Relaxed structures from a DFT study of interstitial H in amorphous InGaZnO4 (cooled at 3 K/ps)

They can include metastable forms and reference structures, such as a clean host or a free molecule. Learned potentials proposed many of the starting structures, and made any amorphous part.

A periodic cell (Ga24HIn24O96Zn24, charge -1), relaxed in HSE06:
169
Lattice="12.8775 0 0 0 12.8775 0 0 0 12.8775" pbc="T T T"
O 5.287 4.447 0.405
O 5.382 1.474 0.518
O 10.663 10.761 0.499
O 10.014 1.162 0.64
O 8.421 8.889 0.626
O 11.116 7.193 0.679
O 1.243 10.181 0.754
Zn 11.769 0.648 0.928
Zn 9.186 12.206 0.929
In 3.284 4.803 1.045
O 5.892 8.52 1.141
In 3.42 11.198 1.109
O 9.693 4.479 1.231
Ga 7.608 7.264 1.227
Zn 10.305 8.901 1.159
Zn 12.406 10.8 1.33
O 0.648 1.358 1.475
In 2.18 8.24 1.468
O 5.545 11.583 1.507
In 7.048 10.178 1.749
In 8.817 2.523 1.759
Ga 6.055 0.458 1.861
O 1.448 4.257 1.877
Ga 10.473 5.991 1.9
O 3.477 6.67 1.86
O 7.818 0.674 2.229
Zn 6.059 4.686 2.241
O 9.191 7.231 2.517
O 8.73 11.076 2.526
O 6.64 6.458 2.584
O 0.694 7.536 2.635
O 3.545 9.405 2.607
O 11.853 12.343 2.639
Ga 0.953 2.716 2.692
O 7.176 3.304 2.781
O 11.578 9.492 2.764
O 2.592 12.023 2.767
In 4.976 7.775 2.899
Zn 0.614 5.647 2.96
Zn 0.88 12.76 2.967
O 4.237 4.201 3.073
O 11.576 5.401 3.213
O 5.211 1.034 3.391
Ga 4.189 2.481 3.639
O 2.385 2.086 3.744
O 9.844 2.591 3.71
In 10.489 10.968 3.683
Ga 12.835 8.668 3.813
O 6.72 9.057 3.773
O 12.466 2.712 3.933
Zn 8.102 12.617 3.87
Zn 11.182 1.137 4.137
Ga 10.908 4.085 4.316
In 8.49 7.95 4.276
In 2.962 10.717 4.286
Zn 3.47 5.321 4.583
O 1.597 5.588 4.632
O 1.097 9.9 4.626
In 7.899 3.309 4.666
O 6.571 11.769 4.675
O 9.842 12.636 4.724
O 4.684 6.899 4.773
O 0.777 0.139 4.888
O 9.253 4.848 4.913
O 9.521 9.608 4.991
Ga 6.193 10.1 5.237
Ga 2.3 1.13 5.369
In 5.632 0.514 5.505
O 4.364 2.229 5.53
O 12.494 7.906 5.471
O 4.377 9.87 5.547
O 7.626 1.47 5.622
O 6.307 4.473 5.612
O 3.479 12.548 5.563
Ga 6.057 6.274 5.914
Ga 0.991 6.72 5.867
Zn 12.81 2.682 6.011
O 11.749 4.253 5.995
O 7.767 7.082 5.985
O 11.378 1.258 6.282
O 11.863 10.678 6.294
Zn 3.939 8.136 6.386
Ga 0.558 9.444 6.45
O 3.677 4.814 6.542
In 9.364 0.814 6.65
Ga 4.99 3.587 6.607
Zn 8.943 5.495 6.634
O 2.039 8.081 6.619
Ga 10.085 10.252 6.631
In 12.723 12.585 6.679
O 1.47 1.912 6.823
O 6.87 9.841 6.937
O 5.357 7.178 7.321
O 1.474 11.05 7.255
O 0.673 5.84 7.477
O 9.455 11.794 7.505
In 3.423 11.881 7.545
O 5.637 12.659 7.503
Ga 11.867 5.093 7.61
Zn 7.759 8.276 7.712
O 9.632 8.994 7.842
O 10.339 6.046 7.91
O 5.788 2.778 8.005
Zn 2.514 5.055 8.017
O 9.166 2.435 8.06
O 7.83 4.939 8.141
Ga 6.188 10.988 8.207
O 0.048 8.858 8.328
Ga 7.486 3.227 8.687
O 4.45 10.551 8.741
O 0.167 0.151 8.766
O 3.297 0.599 8.843
Zn 1.203 7.374 8.786
Zn 1.71 1.69 8.884
O 12.007 3.762 8.894
In 0.515 10.884 9.126
O 2.962 6.614 9.217
In 5.326 1.098 9.254
Ga 10.311 3.194 9.286
Ga 9.068 6.048 9.349
Ga 9.296 11.34 9.347
O 2.339 3.651 9.351
In 5.061 6.953 9.381
O 7.737 7.348 9.434
In 11.004 8.75 9.386
O 7.426 11.451 9.427
O 11.405 10.883 9.515
H 5.341 8.618 9.677
O 7.186 1.948 10.033
O 9.274 4.443 10.232
O 5.226 4.984 10.205
O 0.553 6.227 10.323
O 9.897 12.774 10.334
In 11.868 0.679 10.445
O 10.233 7.154 10.529
O 1.877 10.448 10.535
Ga 3.74 3.936 10.567
O 9.423 9.874 10.581
Zn 3.811 10.893 10.58
In 0.535 4.092 10.684
O 0.737 1.976 10.847
O 10.552 2.305 10.891
O 5.104 12.457 10.863
O 4.534 2.328 11.02
Zn 2.551 6.586 11.2
In 8.224 8.338 11.293
O 12.276 9.028 11.343
Zn 6.786 11.401 11.292
In 8.653 1.164 11.42
O 6.506 9.526 11.511
Zn 11.024 10.735 11.521
In 12.053 6.856 11.76
O 4.464 7.119 11.777
O 2.606 4.643 11.896
Ga 1.13 9.474 11.891
O 11.935 4.729 12.028
Zn 5.872 5.763 11.956
Ga 4.367 0.774 12.062
In 9.984 4.038 12.141
O 12.49 12.572 12.177
Ga 5.104 8.72 12.331
Zn 1.238 0.852 12.422
Zn 6.197 2.937 12.383
O 7.577 6.556 12.398
O 1.574 7.747 12.416
O 3.773 9.968 12.354
O 7.829 12.444 12.453
O 8.114 2.881 12.566
O 2.897 12.852 12.698

A periodic cell (Ga24HIn24O96Zn24, charge -1), relaxed in r2SCAN:
169
Lattice="12.8775 0 0 0 12.8775 0 0 0 12.8775" pbc="T T T"
O 5.239 4.36 0.327
O 5.477 1.487 0.424
O 10.65 10.675 0.496
O 9.987 1.048 0.635
H 8.998 5.861 0.55
O 8.412 8.788 0.583
O 1.227 10.151 0.746
O 11.29 7.181 0.759
Zn 11.761 0.612 0.918
Zn 9.203 12.102 0.941
In 3.239 4.747 1.019
Ga 7.887 6.985 1.049
O 5.742 8.676 1.066
In 3.471 11.16 1.131
Zn 10.298 8.816 1.212
Zn 12.391 10.738 1.34
O 10.256 4.128 1.441
In 2.2 8.233 1.431
O 0.623 1.331 1.465
O 5.575 11.598 1.486
O 3.579 6.682 1.632
Ga 6.083 0.48 1.824
In 8.899 2.483 1.838
In 7.058 10.104 1.766
O 1.408 4.237 1.867
Ga 10.543 5.924 1.904
Zn 6.07 4.659 2.132
O 7.834 0.668 2.269
O 6.702 6.449 2.391
O 8.742 11.018 2.544
O 9.351 7.275 2.571
O 11.843 12.289 2.607
Ga 0.902 2.69 2.692
O 0.824 7.487 2.711
O 3.534 9.377 2.651
O 7.218 3.35 2.772
In 5.038 7.738 2.804
O 11.587 9.456 2.774
O 2.584 12.021 2.761
Zn 0.853 12.699 2.934
Zn 0.603 5.601 2.993
O 4.241 4.236 3.051
O 5.194 1.064 3.34
O 11.59 5.522 3.368
Ga 4.17 2.507 3.627
O 2.365 2.102 3.736
In 10.525 10.944 3.737
Ga 12.841 8.621 3.8
O 6.694 9.007 3.782
O 9.808 2.586 3.865
Zn 8.112 12.558 3.874
O 12.437 2.735 3.956
Zn 11.184 1.159 4.217
Ga 10.867 4.133 4.346
In 8.51 7.895 4.281
In 2.937 10.699 4.284
Zn 3.489 5.322 4.598
O 1.057 9.901 4.624
O 6.535 11.753 4.628
In 7.866 3.328 4.691
O 1.608 5.51 4.67
O 9.845 12.644 4.743
O 4.682 6.924 4.751
O 0.69 0.162 4.852
O 9.199 4.921 4.934
O 9.448 9.623 5.013
Ga 6.181 10.087 5.23
Ga 2.24 1.119 5.341
In 5.595 0.507 5.466
O 4.368 2.261 5.518
O 12.46 7.888 5.47
O 3.437 12.558 5.528
O 4.352 9.927 5.635
O 7.565 1.483 5.66
O 6.309 4.507 5.665
Ga 0.947 6.687 5.846
Ga 6.006 6.31 5.943
O 11.681 4.264 6.04
O 7.722 7.092 6.012
Zn 12.789 2.737 6.05
O 11.798 10.687 6.248
O 11.339 1.311 6.35
Zn 3.877 8.174 6.394
Ga 0.492 9.447 6.433
Ga 5.007 3.573 6.635
O 3.755 4.881 6.575
O 1.995 8.059 6.623
Ga 10.017 10.274 6.641
In 9.311 0.877 6.691
Zn 8.843 5.462 6.688
In 12.669 12.596 6.671
O 1.452 1.934 6.802
O 6.912 9.896 6.921
O 1.439 11.039 7.217
O 5.357 7.329 7.349
O 0.624 5.831 7.471
In 3.441 11.756 7.49
O 9.43 11.826 7.509
O 5.573 12.631 7.481
Ga 11.79 5.127 7.645
Zn 7.755 8.304 7.66
O 9.604 8.988 7.85
Zn 2.477 5.064 7.971
O 10.225 6.029 7.97
O 5.768 2.737 8.051
O 9.044 2.48 8.181
O 7.678 5.002 8.223
Ga 6.208 11.003 8.216
O 0.006 8.887 8.307
O 0.152 0.187 8.747
Zn 1.23 7.42 8.703
O 3.223 0.48 8.805
O 4.499 10.429 8.752
Zn 1.696 1.653 8.854
Ga 7.389 3.289 8.854
O 11.934 3.779 8.917
O 3.032 6.64 9.101
In 0.497 10.925 9.116
In 5.228 1.061 9.261
O 2.267 3.645 9.281
In 5.205 6.772 9.313
Ga 10.232 3.251 9.378
Ga 8.925 6.096 9.41
O 7.477 7.401 9.386
In 10.973 8.792 9.407
Ga 9.274 11.441 9.362
O 7.401 11.622 9.416
O 11.379 10.945 9.532
O 9.851 0.063 10.242
O 5.209 4.833 10.187
O 0.559 6.286 10.235
O 7.043 2.108 10.303
O 9.169 4.497 10.317
In 11.846 0.744 10.431
Ga 3.65 3.879 10.531
O 10.057 7.24 10.545
O 1.89 10.449 10.484
In 0.495 4.113 10.632
O 9.379 9.982 10.581
Zn 3.815 10.888 10.562
O 0.736 1.982 10.856
O 4.315 2.231 10.949
O 5.061 12.444 10.87
O 10.563 2.394 10.988
Zn 2.53 6.626 11.064
O 6.355 9.588 11.206
O 4.51 7.272 11.315
In 8.145 8.45 11.251
O 12.288 9.05 11.302
Zn 6.773 11.456 11.29
Zn 11.068 10.767 11.536
In 8.706 1.216 11.558
O 2.575 4.704 11.835
In 12.116 6.915 11.771
Ga 1.175 9.487 11.864
O 11.931 4.822 11.958
Zn 5.677 5.739 11.951
Ga 4.331 0.764 12.092
O 12.459 12.54 12.132
Zn 6.276 2.916 12.179
O 7.201 6.786 12.169
Ga 5.11 8.752 12.242
In 9.984 4.143 12.253
O 3.684 9.924 12.329
Zn 1.225 0.824 12.407
O 1.571 7.727 12.362
O 7.85 12.417 12.466
O 8.176 2.976 12.698
O 2.877 12.834 12.756

A periodic cell (Ga24HIn24O96Zn24, charge -1), relaxed in HSE06:
169
Lattice="12.8775 0 0 0 12.8775 0 0 0 12.8775" pbc="T T T"
O 5.239 4.38 0.337
O 5.476 1.48 0.429
O 10.64 10.662 0.493
O 9.981 1.049 0.627
O 8.393 8.784 0.594
H 8.935 5.816 0.712
O 11.229 7.15 0.721
O 1.224 10.147 0.739
Zn 11.758 0.617 0.92
Zn 9.193 12.103 0.916
In 3.244 4.764 1.034
Ga 7.866 6.998 1.072
O 5.731 8.674 1.06
In 3.467 11.171 1.125
Zn 10.286 8.799 1.227
Zn 12.385 10.736 1.326
O 10.247 4.104 1.393
In 2.186 8.236 1.44
O 0.623 1.352 1.475
O 5.568 11.596 1.505
O 3.555 6.685 1.668
Ga 6.075 0.477 1.831
In 8.892 2.481 1.82
In 7.041 10.101 1.757
O 1.426 4.25 1.889
Ga 10.478 5.912 1.887
Zn 6.066 4.668 2.149
O 7.822 0.683 2.269
O 6.672 6.47 2.397
O 8.715 11.03 2.524
O 9.357 7.314 2.616
O 3.524 9.378 2.638
O 11.847 12.289 2.591
Ga 0.911 2.705 2.699
O 0.781 7.513 2.687
O 7.243 3.373 2.767
In 5.023 7.75 2.802
O 11.587 9.476 2.781
O 2.575 12.002 2.758
Zn 0.856 12.723 2.934
Zn 0.576 5.625 2.989
O 4.24 4.225 3.06
O 5.198 1.07 3.347
O 11.556 5.488 3.323
Ga 4.166 2.502 3.639
In 10.497 10.964 3.684
O 2.365 2.096 3.75
O 9.816 2.583 3.835
Ga 12.836 8.641 3.808
O 6.694 9.032 3.78
Zn 8.104 12.57 3.868
O 12.446 2.729 3.958
Zn 11.178 1.16 4.213
Ga 10.868 4.122 4.345
In 8.512 7.963 4.296
In 2.935 10.695 4.275
Zn 3.485 5.331 4.598
O 1.072 9.896 4.638
In 7.872 3.318 4.679
O 1.609 5.564 4.654
O 4.692 6.93 4.75
O 6.542 11.771 4.659
O 9.844 12.635 4.731
O 0.69 0.148 4.857
O 9.207 4.868 4.965
O 9.475 9.664 5.011
Ga 6.169 10.102 5.227
Ga 2.231 1.102 5.342
In 5.6 0.518 5.476
O 4.391 2.263 5.521
O 12.47 7.904 5.474
O 3.438 12.559 5.538
O 4.348 9.918 5.598
O 7.58 1.49 5.66
O 6.323 4.518 5.672
Ga 6.019 6.321 5.929
Ga 0.953 6.706 5.857
Zn 12.783 2.72 6.038
O 11.707 4.272 6.026
O 7.731 7.104 5.997
O 11.335 1.293 6.34
O 11.833 10.699 6.305
Zn 3.886 8.176 6.388
Ga 0.51 9.454 6.446
Ga 5.019 3.584 6.629
O 3.742 4.86 6.568
O 2.001 8.068 6.633
Ga 10.049 10.3 6.638
In 9.317 0.867 6.678
Zn 8.846 5.474 6.689
In 12.684 12.606 6.682
O 1.434 1.895 6.807
O 6.878 9.888 6.923
O 1.451 11.046 7.242
O 5.352 7.3 7.354
O 0.628 5.838 7.471
In 3.428 11.796 7.503
O 9.443 11.838 7.514
O 5.568 12.653 7.486
Ga 11.797 5.127 7.63
Zn 7.768 8.316 7.662
O 9.615 9.005 7.828
O 5.772 2.745 8.046
Zn 2.488 5.07 7.981
O 10.238 6.03 7.963
O 9.063 2.452 8.176
O 7.716 4.973 8.238
Ga 6.193 11.018 8.203
O 0.009 8.879 8.315
Zn 1.222 7.408 8.719
O 4.483 10.465 8.741
O 0.132 0.163 8.761
O 3.23 0.506 8.813
Ga 7.409 3.256 8.829
Zn 1.683 1.651 8.875
O 11.94 3.784 8.901
O 3.032 6.643 9.118
In 0.482 10.907 9.113
In 5.226 1.083 9.261
O 2.276 3.659 9.303
In 5.196 6.768 9.314
Ga 10.248 3.243 9.357
Ga 8.941 6.077 9.409
O 7.499 7.385 9.379
In 10.969 8.78 9.381
Ga 9.274 11.423 9.359
O 7.406 11.601 9.396
O 11.376 10.912 9.54
O 5.203 4.853 10.197
O 9.866 0 10.3
O 7.057 2.084 10.273
O 9.221 4.489 10.32
O 0.56 6.28 10.26
In 11.851 0.713 10.45
O 10.086 7.229 10.521
O 1.859 10.458 10.496
Ga 3.658 3.89 10.551
In 0.5 4.112 10.617
O 9.364 9.941 10.558
Zn 3.784 10.918 10.551
O 0.731 1.984 10.842
O 10.563 2.353 10.949
O 5.058 12.463 10.853
O 4.341 2.248 10.959
Zn 2.536 6.62 11.081
O 6.374 9.581 11.217
O 4.541 7.29 11.309
In 8.136 8.428 11.251
O 12.28 9.018 11.307
Zn 6.762 11.456 11.262
In 8.691 1.192 11.538
Zn 11.026 10.712 11.529
In 12.054 6.888 11.739
O 2.594 4.707 11.858
O 11.937 4.795 11.934
Ga 1.153 9.477 11.865
Zn 5.694 5.759 11.957
Ga 4.342 0.77 12.087
Zn 6.274 2.918 12.202
In 10.024 4.059 12.229
O 7.262 6.749 12.169
Ga 5.102 8.78 12.236
O 12.475 12.558 12.153
O 3.712 9.975 12.318
Zn 1.229 0.836 12.417
O 1.622 7.752 12.365
O 7.833 12.413 12.454
O 8.181 2.948 12.668
O 2.889 12.856 12.761

A periodic cell (Ga24HIn24O96Zn24, charge -1), relaxed in r2SCAN:
169
Lattice="12.8775 0 0 0 12.8775 0 0 0 12.8775" pbc="T T T"
O 5.429 1.626 0.376
O 5.405 4.699 0.487
O 10.701 10.767 0.541
O 11.156 7.236 0.619
O 8.387 8.997 0.622
O 10.058 1.143 0.673
O 1.263 10.195 0.799
Zn 11.8 0.601 0.928
Zn 9.218 12.203 0.928
In 3.372 4.796 1.032
O 5.885 8.523 1.11
In 3.426 11.225 1.125
O 9.768 4.498 1.2
Ga 7.641 7.331 1.223
Zn 10.298 8.918 1.153
Zn 12.428 10.793 1.416
O 5.544 11.652 1.409
O 0.676 1.308 1.45
In 2.185 8.285 1.546
Ga 6.069 0.549 1.732
In 8.852 2.556 1.75
O 1.488 4.256 1.806
Ga 10.516 6.037 1.843
O 3.534 6.722 1.807
In 7.014 10.233 1.835
O 7.814 0.726 2.192
Zn 6.142 4.804 2.288
O 9.254 7.308 2.463
O 8.726 11.127 2.538
Ga 0.979 2.708 2.631
O 0.684 7.488 2.638
O 6.765 6.568 2.708
O 3.584 9.446 2.685
O 11.856 12.353 2.731
O 7.186 3.354 2.78
O 11.576 9.482 2.783
O 2.556 12.059 2.768
Zn 0.601 5.59 2.911
In 4.998 7.794 2.927
O 4.29 4.255 3.067
Zn 0.864 12.812 3.056
O 11.558 5.446 3.215
O 5.202 1.05 3.288
Ga 4.223 2.514 3.58
O 2.418 2.123 3.704
In 10.445 10.92 3.745
O 9.808 2.634 3.752
O 12.45 2.684 3.825
Ga 12.798 8.604 3.821
O 6.664 9.057 3.793
Zn 8.075 12.695 3.853
Zn 11.132 1.13 4.067
Ga 10.826 4.156 4.313
In 8.389 7.744 4.281
In 2.92 10.783 4.307
Zn 3.46 5.313 4.544
O 1.57 5.503 4.591
O 1.108 9.816 4.623
O 6.531 11.737 4.566
In 7.855 3.312 4.696
O 9.795 12.642 4.729
O 4.658 6.922 4.832
O 9.165 4.941 4.929
O 0.904 0.197 4.998
O 9.421 9.505 4.986
Ga 6.207 10.107 5.268
In 5.613 0.472 5.447
Ga 2.402 1.258 5.413
O 4.399 2.234 5.494
O 12.46 7.823 5.475
O 3.511 12.591 5.55
O 7.574 1.423 5.553
O 6.282 4.526 5.709
O 4.341 9.992 5.682
Zn 12.79 2.639 5.858
O 11.747 4.253 5.926
Ga 0.942 6.601 5.851
Ga 5.939 6.317 6.136
O 7.665 7.062 6.092
O 11.433 1.221 6.184
Zn 3.852 8.164 6.234
O 11.81 10.608 6.176
Ga 0.512 9.36 6.437
O 3.614 4.807 6.454
Ga 4.952 3.593 6.625
O 1.996 7.962 6.621
Ga 10.014 10.216 6.595
In 12.676 12.491 6.639
In 9.374 0.851 6.657
O 1.616 2.35 6.704
Zn 8.708 5.286 6.739
O 6.952 9.835 6.925
O 1.482 10.931 7.194
In 3.516 11.591 7.429
Zn 2.123 4.173 7.48
O 0.66 5.712 7.474
O 5.227 7.394 7.46
O 9.493 11.793 7.485
O 5.645 12.533 7.477
Ga 11.776 5.051 7.566
Zn 7.8 8.25 7.745
O 9.245 2.545 7.838
O 10.208 5.945 7.85
O 9.638 9.04 7.905
O 5.467 2.91 8.209
Ga 6.276 10.919 8.248
O 7.581 5.004 8.282
O 0.058 8.815 8.305
O 0.212 0.156 8.694
O 3.24 0.308 8.721
Zn 1.297 7.317 8.707
O 4.565 10.309 8.811
O 11.934 3.791 8.909
H 4.98 5.37 8.911
Zn 1.801 1.504 9.113
In 0.582 10.87 9.108
In 5.252 1 9.176
Ga 10.198 3.174 9.214
O 4.068 5.412 9.228
In 3.993 7.721 9.173
O 2.195 3.494 9.291
Ga 6.983 3.565 9.255
Ga 9.376 11.304 9.335
Ga 9.107 6.086 9.399
In 11.06 8.76 9.408
O 7.85 7.439 9.492
O 11.463 10.919 9.5
O 7.503 11.383 9.463
O 7.157 1.823 9.947
O 9.184 4.435 10.233
O 0.871 6.225 10.306
O 9.887 12.784 10.301
In 11.849 0.662 10.399
Ga 3.833 3.897 10.367
O 10.443 7.067 10.462
In 0.54 4.033 10.561
O 1.923 10.554 10.574
Zn 3.828 10.952 10.607
O 4.108 2.098 10.718
O 5.884 4.208 10.716
O 9.54 9.883 10.655
O 10.531 2.313 10.843
O 0.71 1.886 10.885
O 5.126 12.412 10.867
In 8.212 8.441 11.314
O 12.396 9.059 11.319
O 6.386 9.509 11.307
Zn 6.809 11.39 11.315
In 8.616 1.163 11.383
Zn 2.594 6.528 11.351
O 4.569 7.201 11.392
Zn 11.168 10.771 11.567
In 12.221 6.884 11.742
O 2.83 4.63 11.83
Zn 5.971 5.848 11.779
Ga 1.244 9.499 11.915
Ga 4.371 0.824 12
O 12.037 4.761 11.958
In 10.064 4.044 12.095
O 12.473 12.498 12.142
Ga 5.096 8.721 12.315
Zn 1.251 0.767 12.42
Zn 6.296 3.185 12.402
O 7.635 6.634 12.398
O 3.696 9.891 12.392
O 1.587 7.734 12.482
O 7.832 12.437 12.474
O 8.198 2.884 12.568
O 2.945 12.842 12.702

A periodic cell (Ga24HIn24O96Zn24, charge -1), relaxed in HSE06:
169
Lattice="12.8775 0 0 0 12.8775 0 0 0 12.8775" pbc="T T T"
O 5.427 1.606 0.368
O 5.402 4.681 0.504
O 10.7 10.758 0.54
O 11.14 7.216 0.62
O 8.378 8.997 0.624
O 10.067 1.146 0.703
O 1.264 10.189 0.795
Zn 11.81 0.602 0.941
Zn 9.21 12.215 0.912
In 3.379 4.807 1.053
O 5.874 8.544 1.1
Zn 10.294 8.907 1.143
In 3.421 11.226 1.113
O 9.753 4.492 1.182
Ga 7.625 7.344 1.217
Zn 12.427 10.784 1.415
O 5.535 11.653 1.422
O 0.686 1.326 1.46
In 2.177 8.285 1.551
Ga 6.054 0.549 1.739
In 8.851 2.55 1.748
O 1.503 4.27 1.832
Ga 10.491 6.024 1.845
O 3.531 6.732 1.802
In 7.005 10.239 1.809
O 7.798 0.734 2.187
Zn 6.141 4.805 2.305
O 9.233 7.297 2.475
O 8.706 11.134 2.52
Ga 0.987 2.721 2.638
O 6.739 6.584 2.682
O 0.682 7.512 2.652
O 3.574 9.44 2.674
O 11.874 12.346 2.725
O 7.21 3.369 2.784
O 11.572 9.489 2.794
O 2.552 12.038 2.76
Zn 0.587 5.61 2.927
In 4.992 7.806 2.909
O 4.288 4.253 3.081
Zn 0.879 12.834 3.071
O 11.54 5.423 3.202
O 5.206 1.067 3.295
Ga 4.219 2.518 3.598
O 2.42 2.119 3.715
O 9.818 2.623 3.734
In 10.425 10.936 3.699
O 12.459 2.678 3.823
Ga 12.803 8.63 3.834
O 6.669 9.079 3.779
Zn 8.069 12.705 3.849
Zn 11.13 1.126 4.066
Ga 10.827 4.14 4.317
In 8.394 7.817 4.273
In 2.924 10.779 4.294
Zn 3.456 5.325 4.553
O 1.57 5.54 4.598
O 1.114 9.837 4.633
O 6.53 11.757 4.582
In 7.862 3.295 4.692
O 9.794 12.629 4.719
O 4.664 6.935 4.814
O 0.907 0.206 5.017
O 9.171 4.881 4.961
O 9.448 9.535 4.978
Ga 6.199 10.123 5.255
Ga 2.405 1.261 5.424
In 5.615 0.483 5.454
O 4.415 2.24 5.502
O 12.469 7.846 5.48
O 7.588 1.422 5.552
O 4.343 9.994 5.644
O 3.513 12.597 5.552
O 6.296 4.539 5.725
Zn 12.784 2.621 5.85
O 11.759 4.247 5.921
Ga 0.946 6.626 5.865
Ga 5.949 6.335 6.101
O 7.676 7.076 6.056
O 11.431 1.199 6.177
Zn 3.859 8.179 6.227
O 11.841 10.619 6.221
Ga 0.53 9.371 6.45
O 3.609 4.793 6.454
Ga 4.964 3.607 6.631
O 2.001 7.984 6.613
Ga 10.045 10.237 6.589
In 9.381 0.843 6.653
O 1.612 2.353 6.704
Zn 8.698 5.293 6.746
In 12.688 12.495 6.652
O 6.931 9.839 6.914
O 1.489 10.942 7.22
O 5.227 7.382 7.44
In 3.502 11.628 7.432
Zn 2.116 4.167 7.481
O 0.651 5.724 7.475
O 9.506 11.8 7.488
O 5.646 12.56 7.473
Ga 11.773 5.049 7.553
Zn 7.825 8.267 7.727
O 10.208 5.935 7.846
O 9.264 2.501 7.857
O 9.659 9.049 7.881
O 5.491 2.902 8.198
Ga 6.263 10.937 8.225
O 7.608 4.983 8.315
O 0.06 8.814 8.317
O 0.194 0.141 8.708
O 3.239 0.355 8.693
Zn 1.273 7.311 8.735
O 4.55 10.358 8.78
O 11.929 3.792 8.898
H 5.069 5.296 8.979
Zn 1.789 1.515 9.13
In 3.984 7.595 9.146
In 0.57 10.858 9.112
In 5.241 1.012 9.169
Ga 10.202 3.169 9.216
O 4.139 5.356 9.22
O 2.182 3.522 9.312
Ga 6.979 3.55 9.267
Ga 9.374 11.3 9.333
Ga 9.117 6.073 9.4
In 11.052 8.756 9.397
O 7.502 11.372 9.438
O 7.881 7.443 9.475
O 11.461 10.898 9.514
O 7.154 1.809 9.944
O 9.224 4.434 10.247
O 0.846 6.213 10.337
O 9.896 12.755 10.329
In 11.849 0.649 10.415
Ga 3.819 3.891 10.395
O 10.47 7.06 10.432
In 0.505 4.032 10.544
O 9.524 9.861 10.638
O 1.904 10.535 10.571
Zn 3.821 10.93 10.588
O 4.105 2.097 10.718
O 5.898 4.191 10.735
O 10.531 2.29 10.833
O 5.108 12.419 10.845
O 0.698 1.892 10.879
In 8.18 8.446 11.298
O 12.383 9.038 11.335
O 6.381 9.518 11.308
Zn 6.795 11.405 11.282
In 8.609 1.151 11.362
Zn 2.576 6.527 11.375
O 4.572 7.199 11.386
Zn 11.142 10.749 11.563
In 12.187 6.867 11.738
Zn 5.955 5.834 11.801
O 2.861 4.643 11.858
Ga 1.225 9.492 11.917
Ga 4.369 0.817 11.992
O 12.025 4.743 11.955
In 10.073 4.004 12.099
O 12.478 12.513 12.154
Ga 5.089 8.722 12.301
Zn 1.25 0.78 12.43
Zn 6.304 3.172 12.417
O 7.613 6.662 12.391
O 3.71 9.91 12.383
O 7.834 12.433 12.449
O 1.598 7.747 12.494
O 8.21 2.855 12.562
O 2.946 12.85 12.706
